Relaxed crystal structures

Ag2BaSnTe4 (I222), relaxed in r2SCAN+rVV10:
{"group": "I222", "cell": {"a": 8.041, "b": 7.592, "c": 8.782}, "sites": [["Ag", "4j", 0, 0.5, 0.168], ["Ba", "2c", 0, 0, 0.5], ["Sn", "2a", 0, 0, 0], ["Te", "8k", 0.2002, 0.2116, 0.1785]]}

Pb2SnGeTe4 (R-3m), relaxed in r2SCAN+rVV10:
{"group": "R-3m", "cell": {"a": 4.456, "c": 44.016}, "sites": [["Ge", "3a", 0, 0, 0], ["Sn", "3b", 0, 0, 0.5], ["Pb", "6c", 0, 0, 0.2525], ["Te", "6c", 0, 0, 0.3697], ["Te", "6c", 0, 0, 0.1252]]}

Pb2SnGeTe4 (Cmmm), relaxed in r2SCAN+rVV10:
{"group": "Cmmm", "cell": {"a": 12.664, "b": 8.958, "c": 4.473}, "sites": [["Ge", "2a", 0, 0, 0], ["Sn", "2b", 0.5, 0, 0], ["Pb", "4f", 0.25, 0.25, 0.5], ["Te", "4g", 0.2438, 0, 0], ["Te", "4j", 0, 0.2384, 0.5]]}

LiGe2SbTe4 (Cmmm), relaxed in r2SCAN+rVV10:
{"group": "Cmmm", "cell": {"a": 11.964, "b": 8.492, "c": 4.249}, "sites": [["Li", "2a", 0, 0, 0], ["Sb", "2b", 0.5, 0, 0], ["Ge", "4f", 0.25, 0.25, 0.5], ["Te", "4g", 0.2448, 0, 0], ["Te", "4j", 0, 0.2421, 0.5]]}

AgGe2SbTe4 (R3m), relaxed in r2SCAN+rVV10:
{"group": "R3m", "cell": {"a": 4.238, "c": 42.095}, "sites": [["Ag", "3a", 0, 0, 0], ["Ge", "3a", 0, 0, 0.7452], ["Ge", "3a", 0, 0, 0.4938], ["Sb", "3a", 0, 0, 0.2496], ["Te", "3a", 0, 0, 0.3757], ["Te", "3a", 0, 0, 0.1246], ["Te", "3a", 0, 0, 0.8729], ["Te", "3a", 0, 0, 0.6276]]}

AgGe2SbTe4 (R3m), relaxed in r2SCAN:
{"group": "R3m", "cell": {"a": 4.262, "c": 42.602}, "sites": [["Ag", "3a", 0, 0, 0], ["Ge", "3a", 0, 0, 0.7457], ["Ge", "3a", 0, 0, 0.4946], ["Sb", "3a", 0, 0, 0.2507], ["Te", "3a", 0, 0, 0.377], ["Te", "3a", 0, 0, 0.1264], ["Te", "3a", 0, 0, 0.8749], ["Te", "3a", 0, 0, 0.6285]]}
